Relaxed structures from a DFT study of Cl on O's site in amorphous In-Ga-Zn oxide (In:Ga:Zn = 2:1:2)

They can include metastable forms and reference structures, such as a clean host or a free molecule. Learned potentials proposed many of the starting structures, and made any amorphous part.

A periodic cell (ClGa14In28O90Zn28, charge +1), relaxed in r2SCAN:
161
Lattice="12.7405 0 0 0 12.7405 0 0 0 12.7405" pbc="T T T"
O 5.939 7.239 0.07
Ga 8.005 11.781 0.338
O 2.11 12.597 0.421
Ga 3.001 1.467 0.474
O 1.32 9.668 0.591
O 12.673 3.656 0.658
In 1.673 4.868 0.677
In 11.152 5.454 0.736
O 11.817 12.002 0.674
O 9.739 7.156 1.034
Zn 4.234 7.746 0.973
Ga 8.286 2.479 1.105
O 2.987 3.212 1.113
O 0.344 6.537 1.07
O 10.123 1.931 1.289
In 7.671 6.537 1.261
O 7.762 0.584 1.374
O 3.402 5.999 1.416
O 9.322 10.925 1.371
In 4.832 4.292 1.496
O 8.674 4.323 1.835
O 6.433 2.807 1.968
O 7.589 8.569 2.032
In 0.219 10.798 2.027
In 10.176 0.043 2.22
In 9.64 8.973 2.161
O 3.825 1.056 2.327
O 11.774 9.015 2.439
O 6.295 5.559 2.453
In 6.003 0.802 2.593
O 4.505 8.668 2.639
In 12.574 3.26 2.722
O 11.293 4.933 2.736
Zn 0.095 7.267 2.83
O 0.915 1.514 3.067
O 1.531 4.416 3.085
O 5.378 11.585 3.111
Zn 3.381 12.073 3.091
Ga 7.126 4.073 3.223
O 1.93 10.806 3.316
In 2.68 2.523 3.442
Ga 9.86 3.933 3.382
In 6.262 9.461 3.358
O 11.61 11.781 3.398
In 2.983 5.845 3.514
O 4.269 3.907 3.585
Zn 2.937 9.11 3.579
O 1.806 7.565 3.72
O 8.897 0.004 3.922
O 8.412 2.841 3.852
O 11.131 2.472 4.062
Zn 12.444 0.559 4.209
O 9.581 9.134 4.32
Zn 11.535 9.22 4.48
Zn 9.009 11.001 4.629
O 9.533 5.311 4.687
O 12.155 7.252 4.651
O 6.077 1.323 4.813
O 6.602 4.361 5.037
O 6.613 7.945 5.013
O 7.061 10.599 4.968
O 3.444 12.431 5.07
In 8.273 1.358 5.331
Ga 11.079 6.018 5.423
O 3.739 6.15 5.357
In 5.48 12.029 5.356
In 4.922 3.057 5.474
In 1.868 11.121 5.548
O 2.869 2.526 5.632
Zn 1.086 7.908 5.617
O 2.986 9.31 5.657
O 0.123 9.801 5.727
In 5.764 6.186 5.833
In 8.562 7.927 5.846
Zn 11.214 2.855 5.938
O 0.358 12.666 5.878
Zn 8.361 4.478 6.019
O 11.938 4.678 6.291
O 9.921 11.36 6.363
O 9.303 2.812 6.551
O 10.322 7.227 6.619
Zn 6.16 9.262 6.558
Zn 2.887 5.308 6.832
In 1.73 1.273 6.891
O 7.696 6.119 6.913
O 7.496 0.096 6.984
O 4.788 4.48 7.103
O 5.387 10.892 7.104
In 11.854 11.149 7.08
Ga 3.277 8.426 7.236
O 12.541 2.338 7.252
O 1.905 7.191 7.311
O 5.039 7.667 7.326
O 7.985 9.335 7.371
Ga 8.416 11.189 7.384
O 2.145 11.861 7.599
Ga 0.052 4.221 7.876
O 6.911 2.755 8.05
O 1.845 4.542 8.185
O 4.631 0.694 8.257
Ga 6.43 0.957 8.285
In 11.174 7.668 8.408
Zn 8.859 2.874 8.467
O 11.931 9.517 8.476
In 3.961 11.346 8.476
Ga 5.691 4.043 8.61
Zn 8.259 6.096 8.774
O 3.358 9.368 8.807
O 12.061 12.269 8.792
O 12.303 6.009 8.864
O 1.718 1.446 9.022
Ga 5.285 7.262 9.11
In 11.739 1.506 9.154
O 8.679 11.139 9.185
Zn 1.222 12.275 9.28
O 9.666 1.387 9.361
O 6.319 5.654 9.42
O 9.139 4.494 9.52
In 1.629 6.268 9.49
O 9.355 7.561 9.469
Zn 8.141 9.239 9.51
O 12.267 3.522 9.572
Zn 3.557 1.426 9.744
O 4.829 3.1 9.914
O 3.733 6.692 9.919
O 6.264 8.563 9.911
O 6.954 0.5 10.017
Ga 8.772 12.72 10.106
Zn 12.687 9.833 10.16
Zn 11.377 5.03 10.383
Zn 3.176 8.51 10.541
O 1.229 8.098 10.603
O 3.91 11.806 10.555
Zn 1.083 2.832 10.678
O 1.052 11.236 10.873
Zn 5.716 12.126 10.999
Zn 3.561 4.051 11.149
O 1.802 4.836 11.231
O 12.398 1.465 11.26
Ga 8.796 4.298 11.342
O 2.768 2.132 11.429
Zn 6.111 2.79 11.364
Zn 6.166 5.892 11.432
O 11.462 6.564 11.624
In 9.705 7.719 11.605
O 8.371 9.258 11.593
O 11.343 9.319 11.65
O 9.258 12.283 11.798
O 8.128 5.934 11.88
O 7.886 2.857 12.017
O 10.485 4.083 11.972
In 6.306 9.099 11.965
O 5.204 4.394 12.183
O 4.033 9.155 12.172
In 2.715 10.836 12.164
Zn 0.369 12.676 12.152
Zn 10.583 10.932 12.321
In 0.2 8.117 12.444
O 6.428 11.109 12.476
Cl 5.247 1.063 12.605
Zn 11.322 2.378 12.557

A periodic cell (ClGa14In28O90Zn28, charge +1), relaxed in HSE06:
161
Lattice="12.7405 0 0 0 12.7405 0 0 0 12.7405" pbc="T T T"
O 5.937 7.27 0.062
Ga 7.998 11.779 0.353
O 2.122 12.598 0.4
Ga 2.997 1.473 0.466
O 1.307 9.667 0.568
O 12.677 3.668 0.674
In 1.675 4.873 0.683
In 11.156 5.463 0.731
O 11.828 11.969 0.664
O 9.72 7.162 1.035
Zn 4.234 7.759 0.979
Ga 8.296 2.451 1.106
O 2.992 3.222 1.094
O 0.348 6.543 1.057
In 7.654 6.58 1.248
O 10.119 1.871 1.27
O 7.735 0.575 1.385
O 3.407 5.997 1.427
O 9.315 10.917 1.384
In 4.831 4.29 1.501
O 8.69 4.257 1.854
O 6.426 2.796 1.98
In 0.213 10.769 2.016
O 7.596 8.571 2.066
In 10.188 0.017 2.221
In 9.638 8.967 2.178
O 3.809 1.063 2.317
O 6.323 5.543 2.412
O 11.763 9.005 2.451
In 5.978 0.811 2.591
O 4.508 8.691 2.643
In 12.577 3.296 2.734
O 11.289 4.958 2.719
Zn 0.09 7.256 2.835
O 0.91 1.553 3.063
O 1.542 4.42 3.083
O 5.38 11.601 3.098
Zn 3.377 12.066 3.075
Ga 7.138 4.066 3.208
O 1.916 10.8 3.303
In 2.679 2.524 3.437
Ga 9.869 3.942 3.395
In 6.26 9.46 3.362
O 11.634 11.788 3.372
In 2.984 5.84 3.514
O 4.261 3.897 3.572
Zn 2.924 9.107 3.574
O 1.81 7.549 3.707
O 8.942 0.018 3.942
O 8.407 2.877 3.924
O 11.135 2.537 4.062
Zn 12.49 0.538 4.187
O 9.575 9.132 4.327
Zn 11.531 9.199 4.495
Zn 8.998 11.005 4.644
O 9.552 5.324 4.692
O 12.169 7.247 4.67
O 6.071 1.321 4.822
O 7.046 10.608 4.946
O 6.577 4.384 5.014
O 6.622 7.949 5.025
O 3.442 12.396 5.044
In 8.267 1.352 5.334
O 3.761 6.123 5.342
In 5.467 12.029 5.331
Ga 11.081 6.03 5.447
In 4.916 3.072 5.455
In 1.867 11.122 5.545
O 2.883 2.489 5.617
Zn 1.106 7.924 5.612
O 2.939 9.292 5.66
O 0.116 9.82 5.73
In 5.772 6.194 5.833
In 8.56 7.933 5.856
O 0.374 12.67 5.871
Zn 11.197 2.876 5.951
Zn 8.35 4.463 5.979
O 11.923 4.693 6.325
O 9.933 11.343 6.371
O 9.291 2.802 6.566
O 10.321 7.25 6.625
Zn 6.165 9.276 6.559
In 1.714 1.279 6.885
Zn 2.903 5.335 6.853
O 7.701 6.112 6.907
O 7.517 0.094 6.994
O 4.795 4.465 7.1
O 5.35 10.895 7.065
In 11.857 11.143 7.083
Ga 3.275 8.432 7.243
O 12.538 2.344 7.256
O 1.922 7.184 7.311
O 5.034 7.668 7.319
O 7.984 9.35 7.363
Ga 8.439 11.196 7.398
O 2.161 11.873 7.585
Ga 0.055 4.219 7.887
O 6.916 2.753 8.081
O 1.838 4.558 8.192
O 4.654 0.685 8.269
Ga 6.446 0.954 8.29
In 11.172 7.67 8.413
Zn 8.865 2.865 8.485
O 11.925 9.513 8.477
In 3.963 11.355 8.466
Ga 5.693 4.041 8.61
Zn 8.262 6.081 8.772
O 3.363 9.381 8.797
O 12.076 12.288 8.762
O 12.301 6.023 8.881
O 1.729 1.454 9.003
Ga 5.281 7.259 9.098
In 11.742 1.507 9.158
O 8.701 11.132 9.191
Zn 1.229 12.281 9.263
O 9.68 1.374 9.375
O 6.311 5.657 9.418
O 9.14 4.49 9.547
In 1.624 6.261 9.502
O 9.361 7.552 9.471
Zn 8.146 9.231 9.512
O 12.261 3.521 9.572
Zn 3.563 1.46 9.717
O 4.835 3.113 9.921
O 3.726 6.702 9.9
O 6.253 8.563 9.897
O 6.966 0.475 10.011
Ga 8.778 12.71 10.115
Zn 12.687 9.822 10.162
Zn 11.352 5.029 10.376
Zn 3.17 8.512 10.525
O 3.916 11.775 10.543
O 1.224 8.085 10.604
Zn 1.081 2.832 10.681
O 1.056 11.236 10.853
Zn 5.711 12.127 10.999
Zn 3.56 4.041 11.172
O 1.806 4.842 11.245
O 12.403 1.464 11.259
O 2.771 2.134 11.422
Zn 6.102 2.801 11.391
Ga 8.796 4.297 11.369
Zn 6.163 5.9 11.438
O 11.442 6.562 11.634
In 9.702 7.718 11.608
O 8.352 9.226 11.589
O 11.341 9.304 11.652
O 9.244 12.259 11.805
O 8.117 5.926 11.899
In 6.284 9.112 11.932
O 7.883 2.857 12.03
O 10.484 4.087 11.991
In 2.705 10.841 12.147
Zn 0.368 12.664 12.147
O 5.204 4.405 12.196
O 4.017 9.166 12.162
Zn 10.575 10.918 12.329
In 0.199 8.112 12.435
O 6.435 11.101 12.467
Cl 5.242 1.058 12.605
Zn 11.333 2.385 12.569

A periodic cell (ClGa14In28O90Zn28, charge -1), relaxed in r2SCAN:
161
Lattice="12.7405 0 0 0 12.7405 0 0 0 12.7405" pbc="T T T"
O 5.974 7.415 0.015
Ga 3.002 1.461 0.474
O 2.082 12.587 0.462
O 12.693 3.676 0.645
In 1.684 4.91 0.622
O 1.238 9.666 0.554
Ga 7.907 11.689 0.596
In 11.162 5.502 0.7
O 11.751 11.977 0.671
Zn 4.249 7.812 0.909
O 6.466 10.651 0.888
O 3.001 3.25 1.046
O 0.338 6.58 0.981
O 9.756 7.163 1.007
Ga 8.301 2.435 1.133
In 7.623 6.626 1.238
O 10.145 1.902 1.288
O 3.433 6.029 1.348
In 4.847 4.301 1.424
O 7.757 0.589 1.511
O 9.375 10.888 1.518
O 6.407 2.812 1.943
O 8.674 4.261 1.858
In 0.191 10.764 2.021
In 10.222 0.04 2.265
O 3.754 1.134 2.311
O 7.704 8.401 2.321
In 9.683 8.906 2.274
O 6.291 5.543 2.388
O 11.798 8.986 2.519
In 5.922 0.857 2.584
O 4.532 8.706 2.59
In 12.581 3.311 2.711
O 11.273 4.945 2.701
Zn 0.153 7.268 2.778
In 6.261 9.809 2.891
O 1.547 4.487 3.041
O 0.926 1.57 3.09
Zn 3.204 12.206 3.118
Ga 7.131 4.076 3.194
O 5.165 11.735 3.187
O 1.91 10.798 3.33
In 2.668 2.619 3.441
Ga 9.863 3.917 3.389
O 11.698 11.816 3.404
O 4.299 3.924 3.542
In 3.066 5.886 3.454
Zn 2.993 9.138 3.554
O 1.86 7.581 3.658
O 8.4 2.831 3.888
O 8.988 12.726 3.984
O 11.146 2.489 4.051
Zn 12.487 0.59 4.236
O 9.65 9.132 4.437
O 12.243 7.166 4.639
Zn 11.577 9.116 4.559
O 9.585 5.266 4.725
Zn 8.954 10.96 4.668
O 6.051 1.337 4.824
O 6.984 10.625 4.76
O 6.62 4.368 5.016
O 6.712 7.863 5.062
O 3.289 12.551 5.144
In 8.263 1.323 5.342
O 3.773 6.084 5.33
In 5.381 12.068 5.336
Ga 11.137 5.976 5.45
In 4.93 3.087 5.458
O 2.855 2.616 5.63
Zn 1.174 7.846 5.584
O 2.955 9.251 5.646
In 1.846 11.065 5.56
O 0.145 9.75 5.777
Zn 11.213 2.793 5.949
In 5.807 6.178 5.851
In 8.608 7.866 5.902
O 0.345 12.64 5.908
Zn 8.379 4.426 6.03
O 11.989 4.601 6.271
Zn 6.225 9.308 6.282
O 9.935 11.449 6.372
O 9.317 2.752 6.589
O 10.411 7.211 6.634
Zn 2.898 5.239 6.795
In 1.833 1.205 6.853
O 5.273 10.787 6.944
O 7.476 0.042 6.981
O 7.756 6.039 6.966
O 4.805 4.443 7.12
In 11.856 11.146 7.054
Ga 3.326 8.378 7.229
O 12.521 2.247 7.275
O 1.956 7.128 7.292
O 5.051 7.61 7.305
O 7.987 9.4 7.331
Ga 8.484 11.214 7.442
O 2.119 11.776 7.615
Ga 0.059 4.135 7.875
O 6.931 2.712 8.027
O 4.615 0.647 8.103
O 1.854 4.462 8.153
Ga 6.403 0.93 8.259
In 3.978 11.287 8.43
Zn 8.863 2.82 8.513
In 11.225 7.636 8.467
O 11.798 9.545 8.468
Ga 5.69 3.958 8.63
O 12.312 5.938 8.837
Zn 8.249 6.061 8.838
O 3.429 9.311 8.806
O 12.043 12.17 8.887
O 1.749 1.419 8.989
Ga 5.32 7.157 9.059
In 11.717 1.449 9.182
O 8.752 11.145 9.239
Zn 1.289 12.269 9.308
O 6.336 5.531 9.428
O 9.641 1.333 9.465
In 1.667 6.162 9.468
O 9.36 7.551 9.457
Zn 8.119 9.231 9.497
O 12.249 3.474 9.576
O 9.169 4.452 9.57
Zn 3.583 1.261 9.776
O 4.843 2.952 9.909
O 3.782 6.602 9.899
O 6.419 8.279 9.934
O 6.862 0.493 10.009
Zn 12.131 10.377 10.121
Ga 8.655 12.702 10.218
Zn 11.302 4.999 10.334
O 3.763 11.961 10.448
Zn 3.175 8.421 10.516
O 1.307 7.894 10.589
Zn 1.107 2.795 10.658
Zn 5.716 11.771 10.833
O 0.943 11.271 10.895
Zn 3.606 3.959 11.141
O 1.836 4.734 11.193
O 12.397 1.462 11.275
O 2.781 2.063 11.434
Zn 6.111 2.643 11.385
Ga 8.762 4.275 11.393
Zn 6.139 6 11.425
O 11.407 6.589 11.544
In 9.63 7.732 11.602
O 8.368 9.332 11.608
O 11.263 9.385 11.611
In 6.226 9.371 11.842
O 8.107 5.923 11.898
O 9.022 12.224 11.937
O 7.89 2.798 12.043
O 10.471 4.091 11.995
O 5.268 4.372 12.118
O 3.919 9.18 12.135
In 2.63 10.843 12.117
Zn 0.329 12.687 12.216
In 0.169 8.154 12.273
Zn 10.403 10.89 12.433
Cl 5.272 0.806 12.578
Zn 11.334 2.406 12.567

A periodic cell (ClGa14In28O90Zn28, charge -1), relaxed in HSE06:
161
Lattice="12.7405 0 0 0 12.7405 0 0 0 12.7405" pbc="T T T"
O 5.959 7.457 0.004
O 2.095 12.589 0.439
Ga 3.005 1.468 0.465
O 1.218 9.667 0.538
In 1.687 4.913 0.629
Ga 7.908 11.695 0.61
O 12.699 3.688 0.661
In 11.158 5.516 0.711
O 11.758 11.938 0.663
Zn 4.232 7.839 0.906
O 6.482 10.648 0.89
O 3.014 3.266 1.024
O 0.341 6.582 0.979
O 9.732 7.168 1.017
Ga 8.325 2.402 1.127
In 7.586 6.7 1.218
O 10.155 1.837 1.265
In 4.849 4.314 1.431
O 3.433 6.034 1.368
O 7.738 0.591 1.522
O 9.374 10.881 1.529
O 8.704 4.17 1.882
O 6.394 2.812 1.955
In 0.182 10.737 2.016
In 10.238 0.01 2.264
O 3.738 1.143 2.296
O 6.337 5.527 2.345
O 7.698 8.422 2.344
In 9.675 8.901 2.292
O 11.784 8.978 2.532
In 5.901 0.879 2.576
O 4.527 8.743 2.582
In 12.584 3.337 2.718
O 11.271 4.958 2.695
Zn 0.151 7.267 2.786
In 6.253 9.836 2.864
O 1.554 4.481 3.044
O 0.919 1.601 3.079
Zn 3.206 12.195 3.094
Ga 7.147 4.065 3.181
O 5.174 11.762 3.161
O 1.899 10.791 3.313
In 2.665 2.614 3.436
Ga 9.875 3.913 3.411
O 11.722 11.824 3.382
O 4.284 3.917 3.533
In 3.057 5.874 3.461
Zn 2.985 9.132 3.561
O 1.865 7.566 3.659
O 8.396 2.867 3.976
O 9.027 12.736 3.999
O 11.158 2.531 4.059
Zn 12.516 0.585 4.218
O 9.64 9.125 4.443
Zn 11.566 9.1 4.575
O 9.602 5.272 4.732
O 12.251 7.163 4.658
O 6.969 10.636 4.731
Zn 8.944 10.961 4.676
O 6.045 1.335 4.831
O 6.589 4.388 4.992
O 6.726 7.855 5.088
O 3.296 12.511 5.102
O 3.792 6.059 5.318
In 5.368 12.07 5.305
In 8.262 1.311 5.35
In 4.92 3.097 5.44
Ga 11.137 5.984 5.468
In 1.843 11.075 5.548
O 2.862 2.564 5.611
Zn 1.181 7.862 5.585
O 2.93 9.252 5.649
O 0.14 9.777 5.77
In 5.814 6.18 5.854
In 8.606 7.862 5.92
O 0.352 12.653 5.901
Zn 11.195 2.813 5.968
Zn 8.364 4.403 5.993
O 11.972 4.615 6.306
Zn 6.239 9.33 6.265
O 9.95 11.417 6.38
O 9.31 2.737 6.608
O 10.411 7.231 6.637
Zn 2.916 5.277 6.827
In 1.8 1.222 6.861
O 5.255 10.799 6.908
O 7.51 0.038 6.989
O 7.761 6.021 6.963
O 4.801 4.415 7.118
In 11.866 11.149 7.057
Ga 3.326 8.388 7.23
O 12.516 2.254 7.288
O 1.966 7.133 7.286
O 5.037 7.598 7.3
O 7.985 9.406 7.327
Ga 8.507 11.209 7.456
O 2.127 11.804 7.592
Ga 0.055 4.141 7.893
O 6.936 2.702 8.047
O 4.639 0.644 8.092
O 1.842 4.487 8.165
Ga 6.42 0.919 8.254
In 3.976 11.308 8.397
Zn 8.864 2.809 8.535
In 11.219 7.64 8.467
O 11.816 9.535 8.457
Ga 5.685 3.937 8.628
Zn 8.241 6.045 8.84
O 3.431 9.339 8.786
O 12.304 5.953 8.861
O 12.063 12.181 8.867
O 1.762 1.43 8.982
Ga 5.316 7.138 9.044
In 11.718 1.446 9.192
O 8.775 11.128 9.246
Zn 1.304 12.277 9.299
O 6.319 5.513 9.417
O 9.652 1.315 9.476
In 1.657 6.159 9.491
O 9.372 7.535 9.46
Zn 8.117 9.215 9.508
O 12.24 3.472 9.581
O 9.162 4.445 9.6
Zn 3.599 1.264 9.769
O 4.85 2.952 9.924
O 3.766 6.619 9.874
O 6.435 8.215 9.939
O 6.874 0.46 9.991
Zn 12.162 10.349 10.113
Ga 8.657 12.683 10.221
Zn 11.285 4.997 10.341
O 3.747 11.972 10.411
Zn 3.165 8.435 10.488
O 1.297 7.891 10.59
Zn 1.11 2.791 10.653
Zn 5.706 11.751 10.808
O 0.951 11.272 10.882
Zn 3.605 3.949 11.164
O 1.838 4.742 11.208
O 12.402 1.459 11.275
O 2.781 2.067 11.433
Zn 6.098 2.672 11.425
Ga 8.76 4.283 11.423
Zn 6.142 6.028 11.417
O 11.396 6.587 11.569
In 9.635 7.724 11.604
O 8.372 9.299 11.614
O 11.272 9.373 11.602
In 6.223 9.4 11.81
O 8.098 5.926 11.918
O 9.009 12.201 11.94
O 10.468 4.101 12.021
O 7.89 2.804 12.056
O 5.264 4.401 12.129
O 3.875 9.189 12.125
In 2.62 10.849 12.108
Zn 0.324 12.673 12.214
In 0.17 8.148 12.271
Zn 10.392 10.867 12.437
Cl 5.268 0.805 12.569
Zn 11.348 2.418 12.575

A periodic cell (Ga14In28O91Zn28), relaxed in r2SCAN:
161
Lattice="12.7405 0 0 0 12.7405 0 0 0 12.7405" pbc="T T T"
O 5.947 7.259 0.062
Ga 3.256 1.418 0.336
Ga 8.054 11.689 0.295
O 2.229 12.585 0.391
O 12.668 3.649 0.645
O 1.257 9.648 0.56
In 1.683 4.843 0.685
In 11.161 5.467 0.701
O 11.876 12.058 0.727
O 3.03 3.174 1.049
O 0.333 6.548 1.007
O 9.725 7.155 1.035
Zn 4.234 7.714 0.967
Ga 8.289 2.473 1.107
O 7.809 0.542 1.279
O 10.124 1.93 1.314
In 7.652 6.52 1.272
O 3.408 5.979 1.415
O 9.366 10.905 1.395
In 4.83 4.256 1.488
O 8.657 4.312 1.847
O 6.438 2.744 1.946
In 5.844 0.656 1.978
In 0.194 10.751 2.045
O 7.593 8.545 2.067
In 9.636 8.945 2.204
In 10.158 0.059 2.271
O 3.783 1.026 2.281
O 6.28 5.519 2.452
O 11.761 8.984 2.477
O 4.505 8.641 2.636
In 12.555 3.254 2.713
O 11.288 4.948 2.707
Zn 0.093 7.231 2.8
O 1.54 4.396 3.019
O 5.339 11.598 3.012
Zn 3.321 12.05 3.03
O 0.893 1.512 3.101
Ga 7.082 4.014 3.235
In 6.246 9.476 3.335
O 1.909 10.753 3.309
In 2.688 2.491 3.392
Ga 9.848 3.967 3.387
O 11.594 11.754 3.424
In 3.003 5.802 3.513
O 4.268 3.872 3.583
Zn 2.925 9.068 3.561
O 1.81 7.513 3.694
O 8.408 2.878 3.908
O 8.928 0.03 3.982
O 11.112 2.506 4.055
Zn 12.46 0.516 4.218
O 9.581 9.135 4.36
Zn 11.539 9.171 4.516
O 9.548 5.342 4.704
O 12.18 7.217 4.655
Zn 8.993 11.01 4.655
O 7.029 10.648 4.908
O 6.579 4.381 5.047
O 6.631 7.963 5.02
O 3.382 12.452 4.995
O 6.06 1.376 5.089
In 5.44 12.103 5.242
In 8.198 1.371 5.366
O 3.754 6.102 5.36
In 4.892 3.065 5.522
Ga 11.092 6.018 5.469
O 2.825 2.542 5.614
Zn 1.124 7.87 5.608
O 2.959 9.245 5.646
In 1.902 11.086 5.562
O 0.149 9.769 5.733
In 5.777 6.2 5.846
Zn 11.183 2.833 5.939
In 8.575 7.926 5.888
O 0.356 12.622 5.899
Zn 8.353 4.468 5.999
O 11.94 4.648 6.3
O 9.947 11.346 6.371
Zn 6.166 9.326 6.5
O 9.291 2.818 6.573
O 10.356 7.247 6.658
In 1.726 1.26 6.864
Zn 2.905 5.288 6.858
O 7.72 6.124 6.922
O 5.277 10.91 6.965
O 7.575 0.096 7.109
In 11.877 11.128 7.057
O 4.803 4.476 7.164
O 12.496 2.286 7.26
O 1.94 7.156 7.318
O 5.065 7.674 7.319
Ga 3.296 8.414 7.251
O 7.967 9.379 7.369
Ga 8.479 11.21 7.44
O 2.2 11.843 7.601
Ga 0.035 4.174 7.889
O 6.95 2.749 8.127
O 1.834 4.49 8.179
O 4.653 0.685 8.274
Ga 6.451 0.955 8.356
Zn 8.896 2.857 8.495
In 11.196 7.654 8.479
O 11.868 9.527 8.474
In 4.035 11.339 8.516
Ga 5.719 4.021 8.672
Zn 8.277 6.087 8.787
O 3.406 9.356 8.816
O 12.293 5.967 8.865
O 12.078 12.165 8.87
O 1.688 1.429 8.985
Ga 5.316 7.247 9.098
In 11.776 1.45 9.187
O 8.748 11.127 9.238
Zn 1.317 12.256 9.29
O 9.693 1.361 9.396
O 6.362 5.652 9.434
In 1.646 6.19 9.499
O 9.329 7.588 9.484
Zn 8.114 9.258 9.525
O 12.249 3.491 9.587
O 9.184 4.5 9.552
Zn 3.55 1.483 9.675
O 3.783 6.631 9.899
O 6.258 8.574 9.907
O 4.856 3.066 9.957
O 6.92 0.487 10.117
Zn 12.236 10.327 10.126
Ga 8.738 12.726 10.147
Zn 11.276 5.002 10.339
Zn 3.184 8.448 10.526
O 1.317 7.932 10.618
O 3.908 11.767 10.59
Zn 1.063 2.857 10.745
O 0.994 11.279 10.894
Zn 3.59 4.03 11.158
O 1.814 4.779 11.239
O 12.407 1.46 11.292
Zn 5.547 12.42 11.334
O 2.777 2.104 11.365
Ga 8.746 4.269 11.366
Zn 6.152 5.879 11.444
Zn 5.978 2.563 11.594
O 11.392 6.587 11.572
In 9.629 7.739 11.628
O 8.305 9.303 11.641
O 11.283 9.37 11.623
O 9.309 12.262 11.806
O 8.118 5.926 11.892
In 6.228 9.157 11.949
O 7.843 2.831 12.036
O 10.45 4.071 11.986
In 2.67 10.79 12.133
Zn 0.474 0.013 12.241
O 5.229 4.368 12.193
O 4.009 9.122 12.175
In 0.178 8.12 12.315
Zn 10.651 10.979 12.425
O 5.115 1.122 12.639
Zn 11.304 2.375 12.566
O 6.373 11.156 12.595
